Relaxed structures from a DFT study of O2 adsorbed on α-cristobalite SiO2(101) with 2.4 OSiMe3 and 2.4 OH per nm²

They can include metastable forms and reference structures, such as a clean host or a free molecule. Learned potentials proposed many of the starting structures, and made any amorphous part.

A slab (C12H48O66Si36, net moment 2 μB), relaxed in r2SCAN+rVV10 with the first 40 atoms held:
162
Lattice="12.8567 0 0 -2.0524 12.6918 0 0 0 29" pbc="T T F"
H 7.08 2.814 5
H 3.353 5.987 5
H -0.375 9.16 5
H 8.755 12.333 5
H 1.73 0.184 5.474
H 10.859 3.357 5.474
H 7.132 6.53 5.474
H 3.405 9.703 5.474
O 5.86 1.102 6.332
O 2.133 4.275 6.332
O 11.262 7.448 6.332
O 7.535 10.621 6.332
Si 6.589 2.542 6.355
Si 2.862 5.715 6.355
Si -0.866 8.888 6.355
Si 8.264 12.061 6.355
Si 2.254 0.294 6.843
O 9.267 0.518 6.773
Si 11.383 3.467 6.843
O 5.539 3.691 6.773
Si 7.656 6.64 6.843
O 1.812 6.864 6.773
Si 3.929 9.813 6.843
O 10.941 10.037 6.773
O 0 2.816 6.898
O 9.129 5.989 6.898
O 5.402 9.162 6.898
O 1.675 12.335 6.898
Si 5.232 0.017 7.345
O 2.383 1.84 7.29
Si 1.505 3.19 7.345
O 11.512 5.013 7.29
Si 10.634 6.363 7.345
O 7.785 8.186 7.29
Si 6.907 9.536 7.345
O 4.058 11.358 7.29
O 7.806 2.577 7.414
O 4.078 5.75 7.414
O 0.351 8.923 7.414
O 9.48 12.096 7.414
Si 9.103 1.722 7.834
Si 5.377 4.891 7.848
Si 1.649 8.068 7.839
O 10.41 2.671 7.866
O 6.681 5.845 7.866
O 2.957 9.015 7.865
Si 10.778 11.235 7.853
O -0.774 12.19 7.865
O 5.283 0.635 8.836
O 1.522 3.804 8.849
O 10.672 7.002 8.828
O 6.936 10.15 8.847
O 8.88 1.12 9.308
O 5.184 4.294 9.335
O 1.432 7.483 9.323
O 10.588 10.637 9.342
O 9.618 5.062 10.215
O 2.132 11.401 10.235
Si 4.847 0.182 10.321
O 0.496 1.883 10.295
Si 10.254 6.547 10.318
O 5.888 8.219 10.262
Si 6.517 9.705 10.343
Si 1.129 3.369 10.357
O 11.101 0.572 10.638
Si 9.603 1.156 10.746
O 7.381 3.766 10.732
O 3.64 6.933 10.665
Si 5.867 4.319 10.8
Si 2.143 7.521 10.77
O -0.102 10.099 10.782
Si -1.613 10.664 10.823
O 3.739 1.209 10.886
O 9.143 7.554 10.915
O 0.029 4.372 10.992
O 5.407 10.712 10.953
O 6.122 0.229 11.307
Si 12.553 0.879 11.283
O 9.692 2.665 11.326
O 2.424 3.426 11.318
Si 8.882 4.061 11.256
O 11.545 6.597 11.28
Si 5.109 7.222 11.273
O 7.785 9.753 11.337
Si 1.399 10.419 11.299
O 5.915 5.828 11.392
O 2.217 9.025 11.37
O -1.551 12.177 11.401
O 8.737 0.234 11.734
Si 3.644 2.505 11.847
O 5.007 3.375 11.782
O 1.289 6.589 11.761
O 10.36 9.738 11.804
Si -0.077 5.734 11.864
Si 9.01 8.85 11.881
Si 5.325 12.059 11.851
O 12.445 1.485 12.785
O 8.928 4.667 12.758
O 5.049 7.829 12.777
O 1.441 11.052 12.792
H 12.07 2.364 12.893
H 8.459 5.489 12.931
H 4.664 8.703 12.901
H 1.049 11.919 12.936
O 3.389 1.991 13.348
O -0.307 5.406 13.421
O 8.742 8.354 13.379
O 5.147 11.699 13.406
H 0.006 8.501 13.489
H 7.663 2.144 13.634
H 11.165 8.21 13.875
H 5.98 1.733 13.965
H 3.853 4.953 14.184
H 9.902 0.368 14.273
H 6.821 6.055 14.289
C -0.676 8.132 14.261
H 6.396 9.874 14.309
C 6.992 1.692 14.37
H 0.92 3.607 14.403
O 10.592 11.531 14.437
O -1.103 11.835 14.548
H 2.237 6.813 14.581
H 5.231 3.986 14.706
Si -0.194 6.405 14.758
Si 5.464 12.637 14.754
Si 3.172 2.655 14.861
C 4.186 4.218 14.922
Si 8.065 8.112 14.873
H 0.83 1.963 15.036
H 8.378 5.606 15.027
C 7.561 6.327 15.049
C 1.354 2.917 15.127
H -0.587 8.813 15.111
C 6.545 9.156 15.115
C 7.292 12.653 15.12
H 5.652 8.533 15.173
H 7.029 2.321 15.264
H 7.698 11.667 15.346
C 1.558 6.493 15.376
H 10.518 5.586 15.684
H 1.921 5.548 15.774
H 3.428 11.773 15.835
H 4.144 4.696 15.903
H 3.323 0.446 15.957
H 9.542 0.607 15.981
C 11.552 5.626 16.031
H 7.059 6.216 16.015
H 6.631 9.714 16.049
H 4.848 1.322 16.125
C 3.765 1.431 16.126
H 1.167 3.311 16.13
H 10.21 7.973 16.149
H 9.612 9.63 16.056
C 4.472 11.884 16.135
H 11.876 4.599 16.216
H 1.617 7.238 16.175
C 9.311 8.586 16.171
H 4.847 10.893 16.392
H 11.574 6.162 16.982
H 4.5 12.499 17.037
H 3.463 1.758 17.125
H 8.855 8.479 17.159

A slab (C12H48O66Si36, net moment 2 μB), relaxed in r2SCAN+rVV10 with the first 40 atoms held:
162
Lattice="12.8567 0 0 -2.0524 12.6918 0 0 0 29" pbc="T T F"
H 7.08 2.814 5
H 3.353 5.987 5
H -0.375 9.16 5
H 8.755 12.333 5
H 1.73 0.184 5.474
H 10.859 3.357 5.474
H 7.132 6.53 5.474
H 3.405 9.703 5.474
O 5.86 1.102 6.332
O 2.133 4.275 6.332
O 11.262 7.448 6.332
O 7.535 10.621 6.332
Si 6.589 2.542 6.355
Si 2.862 5.715 6.355
Si -0.866 8.888 6.355
Si 8.264 12.061 6.355
Si 2.254 0.294 6.843
O 9.267 0.518 6.773
Si 11.383 3.467 6.843
O 5.539 3.691 6.773
Si 7.656 6.64 6.843
O 1.812 6.864 6.773
Si 3.929 9.813 6.843
O 10.941 10.037 6.773
O 0 2.816 6.898
O 9.129 5.989 6.898
O 5.402 9.162 6.898
O 1.675 12.335 6.898
Si 5.232 0.017 7.345
O 2.383 1.84 7.29
Si 1.505 3.19 7.345
O 11.512 5.013 7.29
Si 10.634 6.363 7.345
O 7.785 8.186 7.29
Si 6.907 9.536 7.345
O 4.058 11.358 7.29
O 7.806 2.577 7.414
O 4.078 5.75 7.414
O 0.351 8.923 7.414
O 9.48 12.096 7.414
Si 9.104 1.722 7.838
Si 5.376 4.892 7.845
Si 1.649 8.069 7.837
O 10.411 2.671 7.866
O 6.682 5.843 7.866
O 2.958 9.015 7.865
Si 10.778 11.235 7.854
O -0.774 12.19 7.865
O 5.288 0.631 8.839
O 10.684 6.998 8.829
O 6.948 10.15 8.845
O 1.508 3.797 8.856
O 8.889 1.127 9.317
O 5.167 4.293 9.328
O 1.425 7.485 9.319
O 10.589 10.637 9.343
O 9.648 5.04 10.21
O 5.912 8.199 10.242
O 2.14 11.385 10.22
Si 4.857 0.164 10.322
O 0.513 1.869 10.315
Si 10.274 6.529 10.317
Si 6.531 9.688 10.335
Si 1.14 3.357 10.371
O 3.65 6.938 10.628
O 11.104 0.592 10.667
O 7.385 3.771 10.672
Si 9.599 1.157 10.764
Si 5.871 4.312 10.782
Si 2.152 7.516 10.756
O -0.098 10.093 10.775
Si -1.611 10.656 10.824
O 3.748 1.182 10.902
O 9.156 7.53 10.91
O 5.413 10.688 10.937
O 0.045 4.343 11.047
Si 8.869 4.064 11.244
O 6.129 0.199 11.313
Si 12.564 0.872 11.306
O 2.454 3.416 11.31
O 11.563 6.577 11.281
Si 5.114 7.215 11.252
O 7.796 9.733 11.332
Si 1.403 10.412 11.29
O 9.66 2.66 11.367
O 5.91 5.816 11.386
O 2.215 9.015 11.371
O -1.553 12.163 11.412
O 8.74 0.209 11.737
O 1.315 6.567 11.742
Si 3.669 2.493 11.846
O 5.037 3.35 11.768
O 10.365 9.72 11.801
Si 5.333 12.025 11.848
Si -0.058 5.728 11.884
Si 9.02 8.827 11.874
O 8.851 4.708 12.731
O 5.035 7.831 12.749
O 12.478 1.468 12.813
H 8.446 5.574 12.844
O 1.446 11.06 12.777
H 12.07 2.33 12.937
H 4.658 8.709 12.866
H 1.093 11.947 12.9
H 0.071 8.561 13.282
O 3.428 2 13.356
O 8.743 8.311 13.362
O 5.162 11.629 13.395
O -0.269 5.476 13.461
H 7.824 2.047 13.721
H 11.282 8.29 13.843
H 6.113 1.705 13.986
C -0.528 8.249 14.14
H 4.051 4.953 14.153
H 9.962 0.102 14.347
H 2.427 6.872 14.26
C 7.109 1.607 14.422
H 1.038 3.709 14.402
H 6.358 9.715 14.481
O 10.564 3.126 14.591
H 5.382 3.927 14.682
Si 0.007 6.562 14.71
H 7.225 5.892 14.765
Si 5.488 12.519 14.772
Si 3.266 2.694 14.863
C 4.349 4.211 14.897
Si 8.235 8.14 14.93
H -0.369 8.995 14.923
H 0.907 2.09 15.086
C 1.462 3.03 15.143
H 8.959 5.731 15.062
C 1.815 6.648 15.136
H 5.773 8.169 15.084
C 6.562 8.913 15.191
C 7.304 12.424 15.18
H 7.143 2.211 15.334
C 8.076 6.322 15.303
H 7.634 11.413 15.416
H 2.184 5.726 15.582
O 10.853 2.768 15.706
H 9.713 9.972 15.706
H 3.393 11.724 15.799
H 4.332 4.7 15.875
H 1.971 7.453 15.86
H 9.575 0.361 16.047
H 3.338 0.495 15.99
H 10.841 5.895 16.006
C 9.482 8.959 16.046
H 4.904 1.303 16.114
C 3.827 1.461 16.134
H 1.295 3.46 16.134
H 10.419 8.406 16.099
C 4.439 11.763 16.108
C -0.943 5.954 16.189
H 6.507 9.331 16.199
H 4.76 10.741 16.311
H 7.87 6.194 16.37
H -0.6 4.96 16.482
H -0.784 6.623 17.039
H 4.496 12.327 17.041
H 3.561 1.816 17.134
H 9.079 9.031 17.059

A slab (C12H48O66Si36, net moment 2 μB), relaxed in r2SCAN+rVV10 with the first 40 atoms held:
162
Lattice="12.8567 0 0 -2.0524 12.6918 0 0 0 29" pbc="T T F"
H 7.08 2.814 5
H 3.353 5.987 5
H -0.375 9.16 5
H 8.755 12.333 5
H 1.73 0.184 5.474
H 10.859 3.357 5.474
H 7.132 6.53 5.474
H 3.405 9.703 5.474
O 5.86 1.102 6.332
O 2.133 4.275 6.332
O 11.262 7.448 6.332
O 7.535 10.621 6.332
Si 6.589 2.542 6.355
Si 2.862 5.715 6.355
Si -0.866 8.888 6.355
Si 8.264 12.061 6.355
Si 2.254 0.294 6.843
O 9.267 0.518 6.773
Si 11.383 3.467 6.843
O 5.539 3.691 6.773
Si 7.656 6.64 6.843
O 1.812 6.864 6.773
Si 3.929 9.813 6.843
O 10.941 10.037 6.773
O 0 2.816 6.898
O 9.129 5.989 6.898
O 5.402 9.162 6.898
O 1.675 12.335 6.898
Si 5.232 0.017 7.345
O 2.383 1.84 7.29
Si 1.505 3.19 7.345
O 11.512 5.013 7.29
Si 10.634 6.363 7.345
O 7.785 8.186 7.29
Si 6.907 9.536 7.345
O 4.058 11.358 7.29
O 7.806 2.577 7.414
O 4.078 5.75 7.414
O 0.351 8.923 7.414
O 9.48 12.096 7.414
Si 9.104 1.723 7.833
Si 5.377 4.891 7.847
Si 1.649 8.068 7.841
O 10.411 2.671 7.866
O 6.681 5.845 7.866
O 2.957 9.015 7.865
Si 10.777 11.235 7.853
O -0.774 12.189 7.866
O 5.284 0.636 8.834
O 1.533 3.801 8.848
O 10.68 6.998 8.83
O 6.925 10.149 8.85
O 8.875 1.124 9.306
O 5.181 4.294 9.334
O 1.433 7.489 9.329
O 10.576 10.64 9.342
O 9.592 5.069 10.207
O 2.115 11.408 10.227
Si 4.834 0.187 10.316
O 0.481 1.886 10.286
Si 10.24 6.548 10.315
O 5.861 8.23 10.268
Si 6.499 9.713 10.348
Si 1.119 3.369 10.35
O 11.089 0.573 10.641
Si 9.595 1.165 10.744
O 7.366 3.761 10.749
O 3.62 6.94 10.702
Si 5.855 4.323 10.803
Si 2.123 7.532 10.786
O -0.119 10.098 10.773
Si -1.628 10.668 10.824
O 3.725 1.22 10.869
O 9.13 7.569 10.887
O 0.016 4.385 10.955
O 5.396 10.725 10.964
O 6.1 0.234 11.313
Si 12.543 0.883 11.28
O 9.689 2.675 11.322
O 2.399 3.424 11.333
Si 8.871 4.067 11.257
O 11.514 6.588 11.301
Si 5.098 7.228 11.287
O 7.767 9.756 11.343
Si 1.376 10.432 11.294
O 5.908 5.834 11.387
O 2.193 9.038 11.384
O -1.56 12.182 11.4
O 8.72 0.251 11.73
Si 3.629 2.506 11.845
O 4.984 3.386 11.783
O 1.257 6.604 11.771
O 10.343 9.745 11.808
Si -0.096 5.725 11.859
Si 8.997 8.851 11.872
Si 5.31 12.076 11.857
O 12.438 1.494 12.779
O 8.928 4.681 12.757
O 5.067 7.826 12.795
O 1.397 11.091 12.776
H 12.067 2.375 12.888
H 8.45 5.497 12.931
H 4.656 8.684 12.939
H 1.059 11.986 12.886
O 3.386 1.97 13.34
O -0.312 5.34 13.405
O 8.735 8.328 13.362
O 5.14 11.745 13.421
H 7.662 2.208 13.575
H 0.022 8.409 13.567
H 11.159 8.137 13.858
H 6 1.78 13.978
H 9.94 0.544 14.172
H 3.761 4.936 14.173
H 6.72 6.108 14.22
H 6.397 9.883 14.229
C 7.028 1.758 14.343
C -0.705 8.038 14.296
H 0.871 3.502 14.431
O 2.986 9.268 14.626
Si 7.587 0.021 14.73
H 5.168 4.015 14.702
Si -0.276 6.293 14.777
H 2.169 6.658 14.771
Si 8.034 8.108 14.849
Si 3.155 2.62 14.859
C 4.116 4.216 14.916
C 9.431 0.046 15.001
H 0.84 1.838 15.013
H 8.231 5.593 15.011
C 7.444 6.348 15.005
C 1.329 2.807 15.136
C 6.574 9.234 15.086
H 7.812 11.743 15.107
H 7.091 2.4 15.226
H -0.653 8.704 15.161
H 5.663 8.658 15.256
O 2.174 9.72 15.392
H 10.382 5.446 15.531
C 1.433 6.335 15.511
H 3.434 0.404 15.918
H 9.662 0.607 15.911
H 4.056 4.698 15.894
H 1.75 5.374 15.909
C 11.39 5.473 15.948
H 6.907 6.257 15.954
H 9.667 9.535 16.027
H 6.738 9.871 15.956
H 3.565 11.93 15.994
C 3.804 1.413 16.113
H 4.892 1.379 16.131
H 1.127 3.161 16.149
H 11.705 4.439 16.109
H 10.147 7.842 16.156
C 9.293 8.516 16.157
C 4.633 12.009 16.196
H 1.452 7.061 16.329
H 4.995 11.014 16.451
H 11.349 5.967 16.921
H 3.463 1.699 17.112
H 8.819 8.459 17.14
H 4.758 12.649 17.074

A slab (C12H48O66Si36, net moment 2 μB), relaxed in r2SCAN+rVV10 with the first 40 atoms held:
162
Lattice="12.8567 0 0 -2.0524 12.6918 0 0 0 29" pbc="T T F"
H 7.08 2.814 5
H 3.353 5.987 5
H -0.375 9.16 5
H 8.755 12.333 5
H 1.73 0.184 5.474
H 10.859 3.357 5.474
H 7.132 6.53 5.474
H 3.405 9.703 5.474
O 5.86 1.102 6.332
O 2.133 4.275 6.332
O 11.262 7.448 6.332
O 7.535 10.621 6.332
Si 6.589 2.542 6.355
Si 2.862 5.715 6.355
Si -0.866 8.888 6.355
Si 8.264 12.061 6.355
Si 2.254 0.294 6.843
O 9.267 0.518 6.773
Si 11.383 3.467 6.843
O 5.539 3.691 6.773
Si 7.656 6.64 6.843
O 1.812 6.864 6.773
Si 3.929 9.813 6.843
O 10.941 10.037 6.773
O 0 2.816 6.898
O 9.129 5.989 6.898
O 5.402 9.162 6.898
O 1.675 12.335 6.898
Si 5.232 0.017 7.345
O 2.383 1.84 7.29
Si 1.505 3.19 7.345
O 11.512 5.013 7.29
Si 10.634 6.363 7.345
O 7.785 8.186 7.29
Si 6.907 9.536 7.345
O 4.058 11.358 7.29
O 7.806 2.577 7.414
O 4.078 5.75 7.414
O 0.351 8.923 7.414
O 9.48 12.096 7.414
Si 9.103 1.723 7.833
Si 5.376 4.891 7.847
Si 1.649 8.068 7.841
O 10.411 2.671 7.866
O 6.681 5.844 7.866
O 2.957 9.015 7.865
Si 10.777 11.235 7.853
O -0.774 12.189 7.866
O 5.284 0.635 8.835
O 1.531 3.801 8.849
O 10.68 6.997 8.83
O 6.926 10.148 8.85
O 8.875 1.124 9.307
O 5.181 4.293 9.334
O 1.433 7.488 9.329
O 10.576 10.639 9.342
O 9.595 5.067 10.208
O 2.116 11.405 10.227
Si 4.835 0.185 10.317
O 0.482 1.884 10.287
Si 10.241 6.547 10.316
O 5.864 8.227 10.267
Si 6.501 9.71 10.347
Si 1.119 3.368 10.351
O 11.089 0.572 10.642
Si 9.595 1.163 10.745
O 7.367 3.76 10.745
O 3.622 6.94 10.7
Si 5.856 4.321 10.803
Si 2.125 7.531 10.786
O -0.119 10.096 10.772
Si -1.628 10.667 10.824
O 3.726 1.218 10.871
O 9.131 7.566 10.889
O 0.016 4.382 10.959
O 5.396 10.721 10.963
O 6.101 0.23 11.314
Si 12.543 0.881 11.281
O 9.687 2.673 11.325
O 2.401 3.423 11.331
Si 8.871 4.065 11.258
O 11.517 6.588 11.3
Si 5.1 7.226 11.286
O 7.768 9.755 11.343
Si 1.376 10.43 11.293
O 5.908 5.832 11.388
O 2.193 9.036 11.385
O -1.56 12.18 11.4
O 8.72 0.247 11.73
Si 3.63 2.505 11.845
O 4.987 3.383 11.783
O 1.26 6.601 11.77
O 10.344 9.743 11.807
Si -0.094 5.724 11.86
Si 8.998 8.849 11.873
Si 5.31 12.07 11.857
O 12.438 1.491 12.78
O 8.923 4.679 12.757
O 5.069 7.825 12.794
O 1.397 11.089 12.776
H 12.064 2.37 12.891
H 8.45 5.499 12.928
H 4.662 8.686 12.936
H 1.054 11.982 12.886
O 3.385 1.971 13.341
O -0.311 5.346 13.407
O 8.735 8.326 13.363
O 5.141 11.734 13.42
H 7.664 2.195 13.585
H 0.031 8.416 13.551
H 11.171 8.144 13.853
H 5.999 1.766 13.979
H 9.941 0.48 14.17
H 3.781 4.929 14.192
C 7.026 1.743 14.349
H 6.741 6.099 14.259
C -0.692 8.049 14.287
H 6.401 9.884 14.251
H 0.875 3.51 14.43
O 2.998 9.273 14.623
Si 7.58 0.005 14.735
H 5.179 3.994 14.722
H 2.186 6.663 14.75
Si -0.261 6.306 14.775
Si 3.154 2.614 14.862
C 4.127 4.202 14.932
Si 8.046 8.111 14.855
C 9.422 0.026 15.017
H 0.834 1.847 15.015
H 8.271 5.597 15.02
C 7.478 6.346 15.03
C 1.329 2.813 15.136
H -0.635 8.72 15.147
C 6.571 9.217 15.095
H 7.085 2.382 15.234
H 5.664 8.627 15.235
H 7.793 11.725 15.174
O 2.178 9.713 15.387
C 1.453 6.345 15.495
H 10.4 5.474 15.555
H 3.415 0.389 15.908
H 9.65 0.627 15.902
H 4.067 4.678 15.913
H 1.769 5.383 15.893
C 11.413 5.5 15.961
H 6.96 6.252 15.989
H 9.673 9.569 16.006
H 6.714 9.833 15.983
H 3.549 11.919 15.989
C 3.789 1.396 16.111
H 4.877 1.355 16.135
H 1.128 3.171 16.149
H 11.725 4.466 16.13
H 10.171 7.882 16.152
C 9.31 8.547 16.15
C 4.616 11.989 16.194
H 1.481 7.072 16.311
H 4.971 10.989 16.441
H 11.383 6.003 16.93
H 3.445 1.676 17.11
H 8.844 8.498 17.138
H 4.746 12.621 17.077

A slab (C12H48O66Si36), relaxed in r2SCAN+rVV10 with the first 40 atoms held:
162
Lattice="12.8567 0 0 -2.0524 12.6918 0 0 0 29" pbc="T T F"
H 7.08 2.814 5
H 3.353 5.987 5
H -0.375 9.16 5
H 8.755 12.333 5
H 1.73 0.184 5.474
H 10.859 3.357 5.474
H 7.132 6.53 5.474
H 3.405 9.703 5.474
O 5.86 1.102 6.332
O 2.133 4.275 6.332
O 11.262 7.448 6.332
O 7.535 10.621 6.332
Si 6.589 2.542 6.355
Si 2.862 5.715 6.355
Si -0.866 8.888 6.355
Si 8.264 12.061 6.355
Si 2.254 0.294 6.843
O 9.267 0.518 6.773
Si 11.383 3.467 6.843
O 5.539 3.691 6.773
Si 7.656 6.64 6.843
O 1.812 6.864 6.773
Si 3.929 9.813 6.843
O 10.941 10.037 6.773
O 0 2.816 6.898
O 9.129 5.989 6.898
O 5.402 9.162 6.898
O 1.675 12.335 6.898
Si 5.232 0.017 7.345
O 2.383 1.84 7.29
Si 1.505 3.19 7.345
O 11.512 5.013 7.29
Si 10.634 6.363 7.345
O 7.785 8.186 7.29
Si 6.907 9.536 7.345
O 4.058 11.358 7.29
O 7.806 2.577 7.414
O 4.078 5.75 7.414
O 0.351 8.923 7.414
O 9.48 12.096 7.414
Si 9.101 1.722 7.833
Si 5.377 4.891 7.848
Si 1.648 8.067 7.833
O 10.41 2.669 7.867
O 6.681 5.846 7.865
O 2.955 9.016 7.866
Si 10.78 11.235 7.854
O -0.776 12.193 7.866
O 5.259 0.636 8.838
O 1.527 3.803 8.848
O 10.686 6.995 8.832
O 6.942 10.163 8.842
O 8.858 1.127 9.307
O 5.195 4.294 9.336
O 1.425 7.449 9.301
O 10.614 10.629 9.345
O 9.619 5.065 10.223
O 5.872 8.244 10.238
Si 4.851 0.213 10.345
O 0.512 1.883 10.301
Si 10.263 6.545 10.322
Si 6.518 9.721 10.338
O 2.134 11.434 10.288
Si 1.129 3.374 10.355
O 11.101 0.578 10.569
O 3.652 6.889 10.625
Si 9.605 1.156 10.731
O 7.386 3.761 10.742
Si 2.161 7.499 10.732
Si 5.883 4.345 10.799
O -0.082 10.113 10.832
Si -1.595 10.668 10.829
O 3.774 1.263 10.932
O 9.155 7.564 10.904
O 0.015 4.376 10.97
O 5.416 10.729 10.956
Si 5.107 7.23 11.241
O 6.159 0.268 11.289
Si 12.535 0.879 11.257
O 9.702 2.663 11.324
O 2.413 3.454 11.328
Si 8.888 4.059 11.263
O 11.54 6.593 11.305
O 2.269 9.011 11.283
O 7.791 9.754 11.328
Si 1.437 10.403 11.332
O 5.96 5.864 11.361
O -1.573 12.181 11.409
O 8.769 0.227 11.739
O 1.297 6.589 11.737
O 5.003 3.45 11.807
O 10.37 9.746 11.815
Si 5.337 12.079 11.85
Si 3.651 2.57 11.873
Si -0.066 5.73 11.857
Si 9.019 8.856 11.872
O 5.011 7.844 12.74
O 12.346 1.49 12.751
H 11.901 2.341 12.82
O 8.938 4.659 12.769
H 4.593 8.705 12.847
O 1.55 10.93 12.844
H 8.522 5.51 12.935
H 0.891 11.529 13.246
O 3.413 2.154 13.4
O -0.251 5.393 13.421
O 8.754 8.356 13.368
O 5.139 11.727 13.405
H 7.722 2.13 13.527
H 0.524 8.513 13.609
H 6.011 1.885 13.879
H -1.202 8.283 13.915
H 10.999 11.333 14.008
O -0.232 12.478 14.143
H 2.562 6.306 14.228
C 7.019 1.768 14.281
C -0.202 8.127 14.327
H 9.85 0.189 14.424
H 0.988 3.507 14.424
H 6.422 9.893 14.431
H 7.131 5.994 14.627
Si 7.41 0.007 14.746
Si 0.143 6.343 14.738
C -1.248 11.75 14.812
H 0.38 1.939 14.915
Si 2.83 1.929 14.904
Si 8.188 8.206 14.915
H 5.732 8.386 15.021
H 7.116 2.432 15.145
C 1.155 2.679 15.114
H 8.814 5.776 15.138
C 1.959 6.174 15.13
C 6.562 9.081 15.146
O 2.749 0.269 15.18
H -0.108 8.737 15.23
C 7.925 6.396 15.265
C 7.15 12.637 15.271
H -0.811 10.949 15.409
H -1.852 12.413 15.436
H 2.213 5.21 15.573
H 7.45 11.665 15.662
H 3.176 12.073 15.707
H 2.257 6.952 15.838
H 10.883 5.932 15.947
H 9.589 10.009 15.854
H 9.387 0.691 16.049
H 4.348 3.528 15.971
H 10.433 8.462 15.97
C 4.214 12.024 16.045
H 1.033 3.049 16.134
C -0.916 5.752 16.148
C 9.459 8.944 16.06
H 4.955 1.883 16.161
C 4.053 2.494 16.171
H 6.504 9.504 16.152
H 4.447 10.976 16.246
H 12.068 4.681 16.312
H 7.584 6.276 16.297
H 4.296 12.572 16.987
H -0.66 6.27 17.075
H 9.131 8.849 17.098
H 3.619 2.452 17.171

A slab (C12H48O66Si36, net moment 2 μB), relaxed in r2SCAN+rVV10 with the first 40 atoms held:
162
Lattice="12.8567 0 0 -2.0524 12.6918 0 0 0 29" pbc="T T F"
H 7.08 2.81 5
H 3.35 5.99 5
H -0.38 9.16 5
H 8.76 12.33 5
H 1.73 0.18 5.47
H 10.86 3.36 5.47
H 7.13 6.53 5.47
H 3.4 9.7 5.47
O 5.86 1.1 6.33
O 2.13 4.28 6.33
O 11.26 7.45 6.33
O 7.54 10.62 6.33
Si 6.59 2.54 6.36
Si 2.86 5.72 6.36
Si -0.87 8.89 6.36
Si 8.26 12.06 6.36
Si 2.25 0.29 6.84
O 9.27 0.52 6.77
Si 11.38 3.47 6.84
O 5.54 3.69 6.77
Si 7.66 6.64 6.84
O 1.81 6.86 6.77
Si 3.93 9.81 6.84
O 10.94 10.04 6.77
O 0 2.82 6.9
O 9.13 5.99 6.9
O 5.4 9.16 6.9
O 1.68 12.34 6.9
Si 5.23 0.02 7.34
O 2.38 1.84 7.29
Si 1.5 3.19 7.34
O 11.51 5.01 7.29
Si 10.63 6.36 7.34
O 7.78 8.19 7.29
Si 6.91 9.54 7.34
O 4.06 11.36 7.29
O 7.81 2.58 7.41
O 4.08 5.75 7.41
O 0.35 8.92 7.41
O 9.48 12.1 7.41
Si 9.105 1.723 7.833
Si 5.378 4.892 7.843
Si 1.647 8.066 7.835
O 10.411 2.671 7.864
O 6.685 5.843 7.861
O 2.956 9.013 7.861
Si 10.774 11.236 7.853
O -0.774 12.187 7.864
O 5.283 0.64 8.832
O 1.52 3.803 8.846
O 10.68 6.998 8.823
O 6.938 10.157 8.842
O 8.881 1.125 9.308
O 5.184 4.297 9.331
O 1.427 7.484 9.32
O 10.582 10.64 9.342
O 9.611 5.068 10.215
O 2.119 11.411 10.23
Si 4.84 0.19 10.315
O 0.488 1.889 10.299
Si 10.252 6.551 10.312
O 5.876 8.229 10.25
Si 6.51 9.713 10.336
Si 1.123 3.374 10.354
O 11.095 0.58 10.649
Si 9.598 1.165 10.75
O 7.375 3.772 10.734
O 3.632 6.938 10.661
Si 5.863 4.328 10.797
Si 2.136 7.528 10.766
O -0.111 10.1 10.781
Si -1.621 10.67 10.825
O 3.734 1.22 10.879
O 9.14 7.568 10.885
O 5.402 10.723 10.943
O 0.023 4.382 10.984
O 6.111 0.234 11.306
Si 12.549 0.885 11.291
O 9.684 2.675 11.332
O 2.415 3.433 11.321
Si 8.875 4.071 11.259
O 11.534 6.6 11.286
Si 5.102 7.232 11.264
O 7.773 9.755 11.338
Si 1.389 10.427 11.294
O 5.911 5.839 11.385
O 2.209 9.033 11.363
O -1.555 12.182 11.402
O 8.726 0.245 11.735
Si 3.639 2.514 11.843
O 4.999 3.388 11.779
O 1.281 6.599 11.758
O 10.347 9.747 11.806
Si 5.317 12.067 11.847
Si -0.082 5.739 11.862
Si 9.003 8.85 11.868
O 12.447 1.486 12.793
O 8.916 4.683 12.76
O 5.04 7.843 12.766
O 1.429 11.062 12.787
H 12.071 2.365 12.908
H 8.469 5.519 12.923
H 4.668 8.723 12.884
H 1.081 11.951 12.915
O 3.393 1.997 13.345
O -0.302 5.409 13.42
O 8.738 8.32 13.355
H 0.02 8.493 13.448
O 5.14 11.704 13.402
H 7.659 2.148 13.623
H 11.181 8.211 13.842
H 5.972 1.744 13.945
H 3.853 4.979 14.157
C -0.66 8.14 14.228
H 9.895 0.339 14.267
H 6.47 9.939 14.312
C 6.982 1.701 14.356
H 0.929 3.623 14.399
H 6.829 6.071 14.38
H 2.255 6.831 14.576
H 5.24 4.013 14.662
Si -0.181 6.42 14.748
Si 5.45 12.646 14.749
Si 3.185 2.68 14.853
C 4.197 4.245 14.89
Si 8.088 8.136 14.869
H 0.846 1.984 15.045
C 1.368 2.939 15.126
H 8.41 5.633 15.067
C 7.594 6.356 15.109
H 5.667 8.562 15.059
H -0.569 8.838 15.064
C 6.566 9.178 15.086
C 7.276 12.674 15.13
H 7.015 2.333 15.248
C 1.571 6.518 15.369
H 7.677 11.702 15.418
H 10.533 5.62 15.694
H 1.937 5.581 15.785
H 3.41 11.787 15.831
H 4.166 4.722 15.873
H 9.676 9.7 15.934
H 3.342 0.489 15.986
H 9.517 0.677 15.954
C 11.569 5.66 16.035
H 4.869 1.364 16.126
C 3.787 1.476 16.132
H 1.185 3.34 16.127
H 7.128 6.263 16.095
H 10.24 8.041 16.135
C 9.354 8.672 16.124
H 6.602 9.683 16.053
C 4.456 11.889 16.127
H 11.889 4.635 16.232
H 1.617 7.275 16.157
H 4.828 10.894 16.371
H 11.598 6.209 16.979
H 4.493 12.496 17.035
H 3.493 1.823 17.127
H 8.907 8.644 17.121
O 4.553 7.435 17.262
O 4.075 6.538 17.912
